Relaxed structures from a DFT study of these cases:
- B in place of one Si atom in the top plane of the Co/Si-terminated CoSi2(110) surface
- B in place of one Si atom 1.9 Å below the Co/Si-terminated CoSi2(110) surface
- B in place of one Si atom 3.8 Å below the Co/Si-terminated CoSi2(110) surface

They can include metastable forms, forms that only their symmetry keeps from distorting, and reference structures, such as a clean host or a free molecule. Many lattices were held, and may come from another functional. Learned potentials proposed many of the starting structures, and made any amorphous part.

A slab (1 B, 24 Co and 47 Si atoms), relaxed in rev-vdW-DF2 with the first 24 atoms held:
72
Lattice="9.2596 0 0 -3.0865 8.73 0 0 0 23" pbc="T T F"
Si 0.772 1.091 5.5
Co 3.086 1.091 5.5
Si 5.401 1.091 5.5
Co 0 3.274 5.5
Si 2.315 3.274 5.5
Si 6.945 3.274 5.5
Si -0.772 5.456 5.5
Si 3.858 5.456 5.5
Co 6.173 5.456 5.5
Si 0.772 7.639 5.5
Co 3.086 7.639 5.5
Si 5.402 7.639 5.5
Co 0 0 7.39
Si 2.315 0 7.39
Si 6.945 0 7.39
Si -0.772 2.183 7.39
Si 3.858 2.183 7.39
Co 6.173 2.183 7.39
Si 0.772 4.365 7.39
Co 3.087 4.365 7.39
Si 5.401 4.365 7.39
Si -2.315 6.548 7.39
Co 0 6.548 7.39
Si 2.315 6.548 7.39
Si 0.777 1.092 9.282
Co 3.097 1.086 9.282
Si 5.414 1.099 9.294
Co -0.002 3.271 9.308
Si 2.316 3.265 9.277
Si 6.944 3.279 9.282
Si -0.78 5.455 9.277
Si 3.852 5.457 9.284
Co 6.164 5.465 9.282
Si 0.774 7.634 9.284
Co 3.088 7.641 9.288
Si 5.404 7.654 9.294
Co 0.01 0.031 11.19
Si 6.959 0.021 11.162
Si -0.751 2.212 11.229
Si 3.875 2.179 11.167
Co 6.198 2.202 11.19
Co 3.077 4.345 11.166
Si 0.767 4.359 11.188
Si 5.391 4.364 11.162
Co -0.016 6.532 11.166
Si 2.303 6.53 11.159
Si 6.935 6.563 11.166
Si -0.769 8.721 11.163
Co 3.084 1.084 13.028
Co 6.167 5.452 13.026
Co 3.09 7.645 13
Si 0.778 1.089 13.12
Si 5.404 1.099 13.096
Si 2.314 3.276 13.095
Si 6.94 3.28 13.12
Si -0.77 5.456 13.095
Si 3.855 5.463 13.062
Si 0.778 7.637 13.063
Si 5.407 7.644 13.096
Co 0.038 3.328 13.193
B 0.988 4.67 14.379
Si 8.424 2.092 14.882
Si 3.816 2.207 14.92
Co 2.999 4.414 14.896
Si 5.352 4.363 14.919
Si -2.28 6.514 14.921
Co 0.074 6.481 14.896
Si 2.329 6.569 14.921
Si -0.759 8.68 14.918
Si 3.837 8.701 14.933
Co 6.139 2.176 14.964
Co 6.178 8.694 14.964

A slab (1 B, 24 Co and 47 Si atoms), relaxed in rev-vdW-DF2 with the first 24 atoms held:
72
Lattice="9.2596 0 0 -3.0865 8.73 0 0 0 23" pbc="T T F"
Si 0.772 1.091 5.5
Co 3.086 1.091 5.5
Si 5.401 1.091 5.5
Co 0 3.274 5.5
Si 2.315 3.274 5.5
Si 6.945 3.274 5.5
Si -0.772 5.456 5.5
Si 3.858 5.456 5.5
Co 6.173 5.456 5.5
Si 0.772 7.639 5.5
Co 3.086 7.639 5.5
Si 5.402 7.639 5.5
Co 0 0 7.39
Si 2.315 0 7.39
Si 6.945 0 7.39
Si -0.772 2.183 7.39
Si 3.858 2.183 7.39
Co 6.173 2.183 7.39
Si 0.772 4.365 7.39
Co 3.087 4.365 7.39
Si 5.401 4.365 7.39
Si -2.315 6.548 7.39
Co 0 6.548 7.39
Si 2.315 6.548 7.39
Si 0.774 1.095 9.263
Co 3.094 1.085 9.276
Si 5.397 1.095 9.283
Co -0.009 3.279 9.276
Si 2.313 3.271 9.287
Si 6.929 3.274 9.29
Si -0.767 5.453 9.283
Si 3.858 5.456 9.289
Co 6.176 5.468 9.297
Si 0.777 7.624 9.291
Co 3.096 7.646 9.297
Si 5.412 7.654 9.301
Si 8.461 2.166 11.121
Si -0.778 8.699 11.121
Co 0.025 0.035 11.213
Si 6.927 0.006 11.171
Si 3.828 2.167 11.188
Co 6.137 2.182 11.203
Si 0.767 4.331 11.188
Co 3.092 4.372 11.189
Si 5.411 4.382 11.196
Si -2.304 6.533 11.17
Co 0.011 6.513 11.203
Si 2.327 6.562 11.196
B 0.979 1.384 12.476
Co 2.882 1.042 13.023
Co 0.021 3.064 13.023
Si 5.368 7.592 12.958
Si 5.28 1.11 13.101
Si 2.302 3.256 13.08
Si 6.945 3.264 13.095
Si -0.713 5.348 13.101
Si 3.845 5.438 13.094
Co 6.194 5.474 13.132
Si 0.762 7.636 13.095
Co 3.096 7.665 13.132
Co 0.35 0.496 14.108
Si 7.267 0.242 14.645
Si -2.194 6.932 14.645
Co 6.152 2.187 14.946
Co 3.049 4.313 14.942
Si 5.311 4.287 14.861
Si 2.271 6.436 14.861
Co 0.011 6.529 14.945
Si 3.796 2.112 14.952
Si 0.726 4.283 14.952
Si 2.463 0.015 15.079
Si -0.808 2.327 15.079

A slab (1 B, 24 Co and 47 Si atoms), relaxed in rev-vdW-DF2 with the first 24 atoms held:
72
Lattice="9.2596 0 0 -3.0865 8.73 0 0 0 23" pbc="T T F"
Si 0.772 1.091 5.5
Co 3.086 1.091 5.5
Si 5.401 1.091 5.5
Co 0 3.274 5.5
Si 2.315 3.274 5.5
Si 6.945 3.274 5.5
Si -0.772 5.456 5.5
Si 3.858 5.456 5.5
Co 6.173 5.456 5.5
Si 0.772 7.639 5.5
Co 3.086 7.639 5.5
Si 5.402 7.639 5.5
Co 0 0 7.39
Si 2.315 0 7.39
Si 6.945 0 7.39
Si -0.772 2.183 7.39
Si 3.858 2.183 7.39
Co 6.173 2.183 7.39
Si 0.772 4.365 7.39
Co 3.087 4.365 7.39
Si 5.401 4.365 7.39
Si -2.315 6.548 7.39
Co 0 6.548 7.39
Si 2.315 6.548 7.39
Si 0.805 1.138 9.207
Si 5.364 7.585 9.218
Co 3.101 1.1 9.292
Si 5.403 1.105 9.299
Co 0.004 3.291 9.292
Si 2.328 3.292 9.312
Si 6.946 3.26 9.302
Co 6.179 5.435 9.29
Si -0.759 5.462 9.299
Si 3.856 5.452 9.295
Si 0.759 7.635 9.302
Co 3.065 7.637 9.29
Co 6.165 8.719 10.999
Si 6.935 0.022 11.142
Si -2.29 6.545 11.141
Si 8.496 2.144 11.152
Si 3.821 2.178 11.218
Co 6.147 2.204 11.228
Si 0.78 4.328 11.218
Co 3.111 4.399 11.218
Si 5.432 4.406 11.224
Co 0.029 6.53 11.228
Si 2.344 6.59 11.224
Si -0.81 8.725 11.152
B 0.801 1.132 12.514
Si 5.482 7.753 12.944
Co 2.825 1.077 13.062
Si 5.275 1.155 13.127
Co 0.074 3.022 13.062
Si 2.342 3.311 13.127
Si 6.987 3.305 13.099
Si -0.669 5.358 13.127
Si 3.899 5.513 13.096
Co 6.25 5.559 13.135
Si 0.787 7.689 13.099
Co 3.158 7.744 13.135
Co 0.391 0.553 14.344
Si 7.318 0.305 14.677
Si -2.151 7 14.677
Co 6.165 2.26 14.945
Si 5.358 4.372 14.858
Si 2.336 6.508 14.858
Co 0.077 6.566 14.945
Si 3.818 2.168 14.965
Si 0.771 4.322 14.965
Co 3.103 4.387 14.967
Si 2.543 0.046 15.152
Si -0.804 2.413 15.152

A slab (1 B, 24 Co and 47 Si atoms), relaxed in rev-vdW-DF2 with the first 24 atoms held:
72
Lattice="9.2596 0 0 -3.0865 8.73 0 0 0 23" pbc="T T F"
Si 0.772 1.091 5.5
Co 3.086 1.091 5.5
Si 5.401 1.091 5.5
Co 0 3.274 5.5
Si 2.315 3.274 5.5
Si 6.945 3.274 5.5
Si -0.772 5.456 5.5
Si 3.858 5.456 5.5
Co 6.173 5.456 5.5
Si 0.772 7.639 5.5
Co 3.086 7.639 5.5
Si 5.402 7.639 5.5
Co 0 0 7.39
Si 2.315 0 7.39
Si 6.945 0 7.39
Si -0.772 2.183 7.39
Si 3.858 2.183 7.39
Co 6.173 2.183 7.39
Si 0.772 4.365 7.39
Co 3.087 4.365 7.39
Si 5.401 4.365 7.39
Si -2.315 6.548 7.39
Co 0 6.548 7.39
Si 2.315 6.548 7.39
Si 0.761 1.056 9.309
Co 3.083 1.087 9.282
Si 5.399 1.085 9.273
Co -0.011 3.242 9.298
Si 2.31 3.269 9.273
Si 6.937 3.283 9.258
Si -0.77 5.449 9.259
Si 3.869 5.452 9.258
Si 0.742 7.617 9.309
Co 3.06 7.618 9.299
Si 5.394 7.638 9.259
Co 6.21 5.508 9.398
B -2.131 6.806 10.698
Si 6.95 0.007 11.144
Si 3.857 2.181 11.147
Co 6.19 2.176 11.148
Si 5.346 4.287 11.124
Si 0.777 4.373 11.143
Co 3.075 4.379 11.149
Si -0.782 8.715 11.143
Si 8.519 2.086 11.173
Co -0.179 6.508 11.202
Si 2.214 6.545 11.173
Co 6.196 8.547 11.202
Co 6.459 5.86 12.351
Co 3.086 1.09 13
Co 0.029 3.253 12.999
Si 6.983 3.358 12.972
Si 3.925 5.52 12.973
Co 3.058 7.659 13.001
Si 0.781 1.068 13.089
Si 5.408 1.115 13.063
Si 2.336 3.287 13.063
Si -0.674 5.422 13.146
Si 0.747 7.64 13.089
Si 5.338 7.718 13.146
Si 5.526 4.541 14.747
Si 6.929 6.524 14.747
Co 6.197 2.321 14.828
Co 3.209 4.433 14.828
Si 6.908 0.072 14.929
Si -0.731 2.206 14.931
Si 3.874 2.204 14.879
Si 0.849 4.351 14.93
Si 2.322 6.59 14.93
Co 0.007 0.001 14.958
Si 2.352 0.051 14.951
Co -0.001 6.553 14.958

A slab (1 B, 24 Co and 47 Si atoms), relaxed in rev-vdW-DF2 with the first 24 atoms held:
72
Lattice="9.2596 0 0 -3.0865 8.73 0 0 0 23" pbc="T T F"
Si 0.772 1.091 5.5
Co 3.086 1.091 5.5
Si 5.401 1.091 5.5
Co 0 3.274 5.5
Si 2.315 3.274 5.5
Si 6.945 3.274 5.5
Si -0.772 5.456 5.5
Si 3.858 5.456 5.5
Co 6.173 5.456 5.5
Si 0.772 7.639 5.5
Co 3.086 7.639 5.5
Si 5.402 7.639 5.5
Co 0 0 7.39
Si 2.315 0 7.39
Si 6.945 0 7.39
Si -0.772 2.183 7.39
Si 3.858 2.183 7.39
Co 6.173 2.183 7.39
Si 0.772 4.365 7.39
Co 3.087 4.365 7.39
Si 5.401 4.365 7.39
Si -2.315 6.548 7.39
Co 0 6.548 7.39
Si 2.315 6.548 7.39
Si -0.77 5.436 9.203
Si 0.768 1.12 9.253
Co 3.08 1.071 9.279
Si 5.39 1.078 9.261
Co -0.02 3.286 9.272
Si 2.299 3.259 9.265
Si 6.926 3.285 9.255
Si 3.878 5.458 9.271
Si 0.694 7.595 9.332
Co 3.025 7.605 9.312
Si 5.391 7.647 9.298
Co 6.242 5.533 9.468
B -2.408 6.943 11.047
Si 6.948 0.045 11.121
Co 9.225 0.079 11.114
Si 3.836 2.164 11.141
Co 6.157 2.19 11.141
Si 5.294 4.275 11.101
Co 3.033 4.357 11.145
Si 2.135 6.491 11.145
Si -0.847 8.675 11.127
Si -0.78 2.22 11.168
Si 0.741 4.345 11.164
Co -0.362 6.442 11.202
Co 6.459 5.587 12.522
Co 3.08 7.595 12.905
Co 3.092 1.029 12.966
Si 5.408 1.067 13.039
Si 6.988 3.275 13.011
Si 3.975 5.47 12.969
Si 0.755 7.597 13.049
Si 5.433 7.622 12.95
Si 0.793 1.056 13.058
Co 0.06 3.241 13.084
Si 2.373 3.238 13.069
Si -0.647 5.387 13.191
Si 5.593 4.504 14.729
Co 3.281 4.369 14.836
Si -2.293 6.488 14.782
Co 6.172 8.649 14.849
Si 3.842 8.7 14.848
Si 3.853 2.1 14.882
Si 8.47 2.08 14.866
Co 6.169 2.222 14.851
Si 0.955 4.375 14.904
Si 2.409 6.555 14.891
Si -0.738 8.72 14.929
Co 0.082 6.531 14.952
